Relaxed structures: Fr4TeO5

In Fr4TeO5, one Te atom in 4 was replaced by V, Nb or Ta. All runs used one cell of 40 atoms, in which the atoms and the lattice relaxed.

Fr4TeO5 (I4), relaxed in HSE06:
{"group": "I4", "cell": {"a": 9.105, "c": 6.256}, "sites": [["Fr", "8c", 0.1078, 0.297, 0.9978], ["O", "2a", 0, 0, 0.1682], ["O", "8c", 0.067, 0.1944, 0.5255], ["Te", "2a", 0, 0, 0.4645]]}

Fr4TeO5 (I4), relaxed in PBEsol:
{"group": "I4", "cell": {"a": 8.97, "c": 6.121}, "sites": [["Fr", "8c", 0.1005, 0.3001, 0.9984], ["O", "2a", 0, 0, 0.1599], ["O", "8c", 0.0718, 0.1985, 0.5267], ["Te", "2a", 0, 0, 0.4658]]}

Fr4TeO5 (I4), relaxed in r2SCAN:
{"group": "I4", "cell": {"a": 9.07, "c": 6.181}, "sites": [["Fr", "8c", 0.1006, 0.2993, 0.9989], ["O", "2a", 0, 0, 0.1641], ["O", "8c", 0.0701, 0.1956, 0.5252], ["Te", "2a", 0, 0, 0.4655]]}

Fr4TeO5 (I4), relaxed in r2SCAN+D3(BJ)-ATM:
{"group": "I4", "cell": {"a": 9.026, "c": 6.137}, "sites": [["Fr", "8c", 0.0989, 0.3002, 0.999], ["O", "2a", 0, 0, 0.1625], ["O", "8c", 0.0709, 0.1963, 0.5254], ["Te", "2a", 0, 0, 0.4658]]}

V substituting for Te in Fr4TeO5 (I4), 1 in 4, spin-polarized, relaxed in HSE06:
{"group": "I4", "cell": {"a": 12.716, "c": 12.783}, "sites": [["Fr", "8c", 0.0845, 0.3042, 0.2277], ["Fr", "8c", 0.0882, 0.7987, 0.5021], ["Fr", "8c", 0.0966, 0.7997, 0.9907], ["Fr", "8c", 0.1039, 0.2929, 0.759], ["O", "2a", 0, 0, 0.0884], ["O", "2a", 0, 0, 0.591], ["O", "4b", 0, 0.5, 0.3389], ["O", "8c", 0.0569, 0.874, 0.7618], ["O", "8c", 0.0606, 0.3806, 0.5471], ["O", "8c", 0.0678, 0.3646, 0.9899], ["O", "8c", 0.0701, 0.8704, 0.2638], ["Te", "2a", 0, 0, 0.2338], ["Te", "4b", 0, 0.5, 0.4844], ["V", "2a", 0, 0, 0.7236]]}

V substituting for Te in Fr4TeO5 (I4), 1 in 4, spin-polarized, relaxed in r2SCAN:
{"group": "I4", "cell": {"a": 12.791, "c": 12.306}, "sites": [["Fr", "8c", 0.0971, 0.2998, 0.2489], ["Fr", "8c", 0.0988, 0.8021, 0.9966], ["Fr", "8c", 0.099, 0.2973, 0.7511], ["Fr", "8c", 0.0996, 0.8016, 0.504], ["O", "2a", 0, 0, 0.0845], ["O", "2a", 0, 0, 0.5821], ["O", "4b", 0, 0.5, 0.3313], ["O", "8c", 0.0592, 0.8741, 0.7592], ["O", "8c", 0.0628, 0.3678, 0.5164], ["O", "8c", 0.0635, 0.366, 0.0086], ["O", "8c", 0.0638, 0.8672, 0.2653], ["Te", "2a", 0, 0, 0.2357], ["Te", "4b", 0, 0.5, 0.4828], ["V", "2a", 0, 0, 0.7209]]}

V substituting for Te in Fr4TeO5 (I4), 1 in 4, spin-polarized, relaxed in r2SCAN+D3(BJ)-ATM:
{"group": "I4", "cell": {"a": 12.64, "c": 12.483}, "sites": [["Fr", "8c", 0.0912, 0.3066, 0.2325], ["Fr", "8c", 0.0961, 0.8016, 0.5022], ["Fr", "8c", 0.1011, 0.8019, 0.9939], ["Fr", "8c", 0.108, 0.294, 0.7583], ["O", "2a", 0, 0, 0.0853], ["O", "2a", 0, 0, 0.5859], ["O", "4b", 0, 0.5, 0.3345], ["O", "8c", 0.0564, 0.8715, 0.7609], ["O", "8c", 0.0601, 0.3755, 0.5426], ["O", "8c", 0.066, 0.3623, 0.9921], ["O", "8c", 0.0685, 0.8674, 0.2641], ["Te", "2a", 0, 0, 0.2347], ["Te", "4b", 0, 0.5, 0.4841], ["V", "2a", 0, 0, 0.7228]]}

Nb substituting for Te in Fr4TeO5 (I4), 1 in 4, spin-polarized, relaxed in PBEsol:
{"group": "I4", "cell": {"a": 12.692, "c": 12.238}, "sites": [["Fr", "8c", 0.0987, 0.2997, 0.7503], ["Fr", "8c", 0.0997, 0.8002, 0.9997], ["Fr", "8c", 0.0998, 0.2997, 0.2494], ["Fr", "8c", 0.1001, 0.7999, 0.4995], ["Nb", "2a", 0, 0, 0.7239], ["O", "2a", 0, 0, 0.0808], ["O", "2a", 0, 0, 0.5735], ["O", "4b", 0, 0.5, 0.33], ["O", "8c", 0.0631, 0.3652, 0.515], ["O", "8c", 0.0632, 0.3646, 0.0122], ["O", "8c", 0.0636, 0.865, 0.2641], ["O", "8c", 0.0641, 0.8646, 0.7631], ["Te", "2a", 0, 0, 0.2339], ["Te", "4b", 0, 0.5, 0.4832]]}

Nb substituting for Te in Fr4TeO5 (I4), 1 in 4, spin-polarized, relaxed in r2SCAN:
{"group": "I4", "cell": {"a": 12.84, "c": 12.363}, "sites": [["Fr", "8c", 0.0989, 0.3001, 0.249], ["Fr", "8c", 0.099, 0.3006, 0.7514], ["Fr", "8c", 0.0991, 0.8003, 0.0001], ["Fr", "8c", 0.0999, 0.7998, 0.4995], ["Nb", "2a", 0, 0, 0.7232], ["O", "2a", 0, 0, 0.0831], ["O", "2a", 0, 0, 0.5743], ["O", "4b", 0, 0.5, 0.3325], ["O", "8c", 0.0621, 0.3679, 0.5161], ["O", "8c", 0.0628, 0.3666, 0.0099], ["O", "8c", 0.0632, 0.8673, 0.2631], ["O", "8c", 0.0638, 0.8663, 0.7623], ["Te", "2a", 0, 0, 0.2337], ["Te", "4b", 0, 0.5, 0.4832]]}

Nb substituting for Te in Fr4TeO5 (I4), 1 in 4, spin-polarized, relaxed in r2SCAN+D3(BJ)-ATM:
{"group": "I4", "cell": {"a": 12.78, "c": 12.29}, "sites": [["Fr", "8c", 0.0994, 0.3008, 0.2481], ["Fr", "8c", 0.1002, 0.8005, 0], ["Fr", "8c", 0.1006, 0.3005, 0.7522], ["Fr", "8c", 0.1008, 0.8, 0.4996], ["Nb", "2a", 0, 0, 0.7233], ["O", "2a", 0, 0, 0.0823], ["O", "2a", 0, 0, 0.5736], ["O", "4b", 0, 0.5, 0.3319], ["O", "8c", 0.062, 0.3677, 0.5181], ["O", "8c", 0.063, 0.3656, 0.0084], ["O", "8c", 0.0635, 0.8668, 0.2632], ["O", "8c", 0.0636, 0.8655, 0.7625], ["Te", "2a", 0, 0, 0.2337], ["Te", "4b", 0, 0.5, 0.4834]]}

Ta substituting for Te in Fr4TeO5 (I4), 1 in 4, spin-polarized, relaxed in HSE06:
{"group": "I4", "cell": {"a": 12.753, "c": 12.909}, "sites": [["Fr", "8c", 0.0872, 0.304, 0.2262], ["Fr", "8c", 0.0875, 0.7972, 0.4963], ["Fr", "8c", 0.0974, 0.7975, 0.9933], ["Fr", "8c", 0.1039, 0.2976, 0.7602], ["O", "2a", 0, 0, 0.0876], ["O", "2a", 0, 0, 0.5841], ["O", "4b", 0, 0.5, 0.3408], ["O", "8c", 0.0599, 0.3812, 0.5479], ["O", "8c", 0.0617, 0.8657, 0.7669], ["O", "8c", 0.0673, 0.365, 0.9902], ["O", "8c", 0.0691, 0.8702, 0.2615], ["Ta", "2a", 0, 0, 0.7272], ["Te", "2a", 0, 0, 0.2315], ["Te", "4b", 0, 0.5, 0.4851]]}

Ta substituting for Te in Fr4TeO5 (I4), 1 in 4, spin-polarized, relaxed in PBEsol:
{"group": "I4", "cell": {"a": 12.694, "c": 12.239}, "sites": [["Fr", "8c", 0.0988, 0.2999, 0.7504], ["Fr", "8c", 0.0997, 0.8002, 0.9997], ["Fr", "8c", 0.0999, 0.2998, 0.2493], ["Fr", "8c", 0.1001, 0.7999, 0.4993], ["O", "2a", 0, 0, 0.0808], ["O", "2a", 0, 0, 0.5731], ["O", "4b", 0, 0.5, 0.3301], ["O", "8c", 0.063, 0.3652, 0.5151], ["O", "8c", 0.0632, 0.3646, 0.0121], ["O", "8c", 0.0635, 0.865, 0.264], ["O", "8c", 0.064, 0.8648, 0.7635], ["Ta", "2a", 0, 0, 0.7242], ["Te", "2a", 0, 0, 0.2337], ["Te", "4b", 0, 0.5, 0.4832]]}

Ta substituting for Te in Fr4TeO5 (I4), 1 in 4, spin-polarized, relaxed in r2SCAN:
{"group": "I4", "cell": {"a": 12.844, "c": 12.37}, "sites": [["Fr", "8c", 0.099, 0.8002, 0.0001], ["Fr", "8c", 0.099, 0.301, 0.7511], ["Fr", "8c", 0.099, 0.3, 0.249], ["Fr", "8c", 0.0996, 0.7998, 0.4993], ["O", "2a", 0, 0, 0.0831], ["O", "2a", 0, 0, 0.5753], ["O", "4b", 0, 0.5, 0.3325], ["O", "8c", 0.0624, 0.3678, 0.5156], ["O", "8c", 0.0627, 0.3666, 0.0103], ["O", "8c", 0.0631, 0.8673, 0.263], ["O", "8c", 0.0638, 0.8662, 0.7628], ["Ta", "2a", 0, 0, 0.7242], ["Te", "2a", 0, 0, 0.2336], ["Te", "4b", 0, 0.5, 0.4832]]}

Ta substituting for Te in Fr4TeO5 (I4), 1 in 4, spin-polarized, relaxed in r2SCAN+D3(BJ)-ATM:
{"group": "I4", "cell": {"a": 12.658, "c": 12.628}, "sites": [["Fr", "8c", 0.0934, 0.3077, 0.2299], ["Fr", "8c", 0.0944, 0.8002, 0.4964], ["Fr", "8c", 0.1025, 0.8004, 0.9961], ["Fr", "8c", 0.1087, 0.2984, 0.7594], ["O", "2a", 0, 0, 0.0843], ["O", "2a", 0, 0, 0.5802], ["O", "4b", 0, 0.5, 0.3372], ["O", "8c", 0.0592, 0.3763, 0.545], ["O", "8c", 0.0609, 0.8632, 0.7654], ["O", "8c", 0.0658, 0.3623, 0.9924], ["O", "8c", 0.068, 0.8673, 0.2613], ["Ta", "2a", 0, 0, 0.7264], ["Te", "2a", 0, 0, 0.2322], ["Te", "4b", 0, 0.5, 0.4851]]}
